Relaxed structures from a DFT study of atomic H adsorbed on Al/Ni-terminated NiAl(110) precovered with 7.5 Al(CH3) per nm²

They can include metastable forms and reference structures, such as a clean host or a free molecule. Learned potentials proposed many of the starting structures, and made any amorphous part.

A slab (Al39C7H22Ni32), relaxed in rev-vdW-DF2 with the first 32 atoms held:
100
Lattice="9.9787 0 0 -3.3262 9.408 0 0 0 25" pbc="T T F"
Ni 0 0 6
Al 2.495 0 6
Ni 4.989 0 6
Al 7.484 0 6
Al -0.832 2.352 6
Ni 1.663 2.352 6
Al 4.158 2.352 6
Ni 6.652 2.352 6
Ni -1.663 4.704 6
Al 0.832 4.704 6
Ni 3.326 4.704 6
Al 5.821 4.704 6
Al -2.495 7.056 6
Ni 0 7.056 6
Al 2.495 7.056 6
Ni 4.989 7.056 6
Al 0.832 1.176 8.037
Ni 3.326 1.176 8.037
Al 5.821 1.176 8.037
Ni 8.316 1.176 8.037
Ni 0 3.528 8.037
Al 2.495 3.528 8.037
Ni 4.989 3.528 8.037
Al 7.484 3.528 8.037
Al -0.832 5.88 8.037
Ni 1.663 5.88 8.037
Al 4.158 5.88 8.037
Ni 6.653 5.88 8.037
Ni -1.663 8.232 8.037
Al 0.832 8.232 8.037
Ni 3.326 8.232 8.037
Al 5.821 8.232 8.037
Al 2.492 0.004 10
Al 7.479 -0.001 10.088
Ni 1.665 2.371 10.061
Al 4.163 2.359 10.067
Ni 6.654 2.358 10.083
Al 9.141 2.356 10.08
Al 0.83 4.709 10.088
Ni 3.327 4.691 10.081
Al 5.825 4.701 10.088
Ni 8.309 4.699 10.082
Al 2.503 7.049 10.081
Al 7.479 7.049 10.065
Ni 0.007 7.063 10.068
Ni 5 7.059 10.08
Ni 1.661 9.4 10.07
Ni 6.636 9.401 10.059
Al 0.829 1.177 12.031
Al 4.198 5.852 12.048
Ni -1.617 8.293 12.044
Ni 3.284 1.114 12.05
Al 5.797 1.17 12.058
Al 2.472 3.528 12.124
Al 7.488 3.526 12.11
Al -0.836 5.906 12.055
Al 0.855 8.216 12.12
Al 5.812 8.253 12.118
Ni 8.326 1.173 12.211
Ni 0.006 3.519 12.209
Ni 4.957 3.488 12.22
Ni 1.673 5.892 12.201
Ni 6.681 5.926 12.219
Ni 3.316 8.214 12.202
H 2.388 0.073 13.016
Al 4.095 2.212 14.001
Al -2.388 7.175 13.997
Al 7.291 0.118 14.067
Al -0.686 2.249 14.075
Al 5.842 4.694 14.064
Al 0.644 4.85 14.065
Al 2.734 6.882 14.072
C 3.65 1.954 15.904
C -2.312 7.736 15.885
C 6.908 0.344 16.003
H 3.055 1.037 16.035
C -0.241 1.94 15.981
C 6.106 4.501 16.023
C 0.262 5.141 15.993
C 3.205 6.527 15.968
H -1.748 8.678 15.97
H -0.295 0.87 16.22
H 0.784 2.279 16.187
H 6.899 3.752 16.194
H -0.76 4.816 16.237
H 3.154 5.45 16.184
H 0.35 6.208 16.246
H 4.229 6.867 16.183
H 2.584 9.357 16.244
H 6.93 1.407 16.284
H 3.047 2.8 16.275
H 6.652 7.917 16.276
H 4.541 1.878 16.542
H 5.203 4.146 16.538
H 6.424 5.434 16.506
H -1.832 6.992 16.537
H 0.951 4.587 16.648
H 4.31 9.227 16.638
H 9.067 2.471 16.672
H 2.532 7.038 16.673

A slab (Al39C7H22Ni32), relaxed in rev-vdW-DF2 with the first 32 atoms held:
100
Lattice="9.9787 0 0 -3.3262 9.408 0 0 0 25" pbc="T T F"
Ni 0 0 6
Al 2.495 0 6
Ni 4.989 0 6
Al 7.484 0 6
Al -0.832 2.352 6
Ni 1.663 2.352 6
Al 4.158 2.352 6
Ni 6.652 2.352 6
Ni -1.663 4.704 6
Al 0.832 4.704 6
Ni 3.326 4.704 6
Al 5.821 4.704 6
Al -2.495 7.056 6
Ni 0 7.056 6
Al 2.495 7.056 6
Ni 4.989 7.056 6
Al 0.832 1.176 8.037
Ni 3.326 1.176 8.037
Al 5.821 1.176 8.037
Ni 8.316 1.176 8.037
Ni 0 3.528 8.037
Al 2.495 3.528 8.037
Ni 4.989 3.528 8.037
Al 7.484 3.528 8.037
Al -0.832 5.88 8.037
Ni 1.663 5.88 8.037
Al 4.158 5.88 8.037
Ni 6.653 5.88 8.037
Ni -1.663 8.232 8.037
Al 0.832 8.232 8.037
Ni 3.326 8.232 8.037
Al 5.821 8.232 8.037
Ni 4.984 0.011 10.027
Al 7.479 0.003 9.973
Ni 1.683 2.348 10.033
Al 2.489 7.039 10.029
Ni 4.983 7.062 10.024
Ni -3.322 9.406 10.047
Al -0.831 9.403 9.987
Al -0.82 2.405 10.095
Al 4.16 2.357 10.055
Ni 6.642 2.376 10.084
Al 0.821 4.696 10.132
Ni 3.321 4.694 10.124
Al 5.829 4.714 10.126
Ni -0.012 7.031 10.084
Al 7.467 7.029 10.119
Ni -1.666 4.719 10.225
Ni 8.272 1.086 11.924
Ni 3.386 8.259 11.935
Ni 3.269 1.12 12.026
Ni -1.625 8.344 12.022
Al 0.873 8.265 12.045
Al 5.826 1.102 12.128
Al 0.77 1.22 12.075
Al 2.375 3.52 12.107
Al 4.261 5.899 12.074
Ni 4.841 3.408 12.186
Al 7.322 3.445 12.173
Al -0.666 5.944 12.196
Ni 1.818 6.016 12.189
Al 5.827 8.234 12.152
Ni 6.851 5.952 12.448
Ni -0.223 3.419 12.544
H 2.334 0.133 13.004
Al 8.766 1.828 14.042
Al 3.998 2.193 14.001
Al 2.703 7.337 13.958
Al 5.58 4.7 14.072
Al 1.076 4.787 14.093
Al -2.188 7.37 14.084
Al 8.333 4.626 14.331
C 2.622 7.942 15.831
H 2.578 9.041 15.834
H 8.651 0.031 15.858
C 8.663 1.131 15.88
C 3.9 1.718 15.908
C 5.093 5.132 15.949
C -2 8.062 15.921
H -1.993 9.162 15.913
H 3.552 0.682 16.028
C 1.451 4.583 16.036
H 4.121 5.641 15.963
C 8.181 4.415 16.328
H 2.516 4.693 16.272
H 1.722 7.563 16.341
H 7.743 1.47 16.381
H 4.891 1.798 16.386
H 1.139 3.576 16.357
H 5.828 5.818 16.392
H 3.496 7.644 16.427
H -1.051 7.718 16.363
H -0.463 1.454 16.497
H 3.213 2.378 16.458
H 7.271 3.876 16.616
H 5.014 4.252 16.603
H 0.895 5.313 16.642
H 7.162 7.735 16.583
H -0.938 3.854 16.709
H -1.811 5.397 16.824

A slab (Al39C7H21Ni32), relaxed in rev-vdW-DF2 with the first 32 atoms held:
99
Lattice="9.9787 0 0 -3.3262 9.408 0 0 0 25" pbc="T T F"
Ni 0 0 6
Al 2.495 0 6
Ni 4.989 0 6
Al 7.484 0 6
Al -0.832 2.352 6
Ni 1.663 2.352 6
Al 4.158 2.352 6
Ni 6.652 2.352 6
Ni -1.663 4.704 6
Al 0.832 4.704 6
Ni 3.326 4.704 6
Al 5.821 4.704 6
Al -2.495 7.056 6
Ni 0 7.056 6
Al 2.495 7.056 6
Ni 4.989 7.056 6
Al 0.832 1.176 8.037
Ni 3.326 1.176 8.037
Al 5.821 1.176 8.037
Ni 8.316 1.176 8.037
Ni 0 3.528 8.037
Al 2.495 3.528 8.037
Ni 4.989 3.528 8.037
Al 7.484 3.528 8.037
Al -0.832 5.88 8.037
Ni 1.663 5.88 8.037
Al 4.158 5.88 8.037
Ni 6.653 5.88 8.037
Ni -1.663 8.232 8.037
Al 0.832 8.232 8.037
Ni 3.326 8.232 8.037
Al 5.821 8.232 8.037
Al 2.492 0.001 10.006
Al 7.48 0.001 10.086
Al -0.823 2.346 10.091
Ni 1.663 2.372 10.057
Al 4.175 2.374 10.051
Ni 6.669 2.363 10.07
Al 0.83 4.708 10.086
Ni 3.324 4.705 10.07
Al 5.824 4.702 10.095
Ni 8.311 4.686 10.071
Al 7.469 7.033 10.053
Ni 0.011 7.056 10.064
Al 2.492 7.058 10.088
Ni 4.988 7.058 10.071
Ni 1.666 9.397 10.063
Ni 6.633 9.402 10.059
Ni 3.315 1.162 11.963
Al 5.805 1.183 12.044
Al -0.842 5.892 12.046
Al 4.188 5.858 12.049
Ni -1.654 8.247 11.967
Al 0.898 1.129 12.087
Al 2.475 3.543 12.108
Al 7.494 3.521 12.113
Al 5.801 8.245 12.111
Ni 8.347 1.17 12.199
Ni 0.016 3.502 12.2
Ni 4.957 3.488 12.23
Ni 1.654 5.92 12.191
Ni 6.677 5.921 12.23
Ni 3.287 8.23 12.19
Al 0.78 8.269 12.184
Al 4.02 2.145 13.969
Al -2.345 7.245 13.971
Al 7.294 0.127 14.051
Al -0.663 2.233 14.07
Al 5.836 4.69 14.068
Al 0.655 4.84 14.051
Al 2.713 6.904 14.063
C 3.58 1.939 15.879
C -2.292 7.694 15.89
C 6.892 0.388 15.979
H 2.892 1.09 16.013
C -0.244 1.937 15.984
C 6.095 4.509 16.023
C 0.297 5.133 15.983
C 3.21 6.566 15.956
H -1.641 8.565 16.058
H -0.231 0.86 16.202
H 6.862 1.46 16.223
H 0.748 2.34 16.225
H 7.046 3.978 16.203
H 3.224 5.485 16.165
H 0.339 6.206 16.222
H 4.212 6.964 16.17
H 6.677 7.955 16.249
H 2.587 9.362 16.23
H 3.074 2.843 16.258
H -0.702 4.764 16.254
H 4.464 1.766 16.508
H 5.297 3.929 16.506
H 6.16 5.48 16.532
H -1.924 6.866 16.511
H 1.025 4.62 16.628
H 4.315 9.328 16.634
H 9.008 2.405 16.664
H 2.51 7.031 16.665
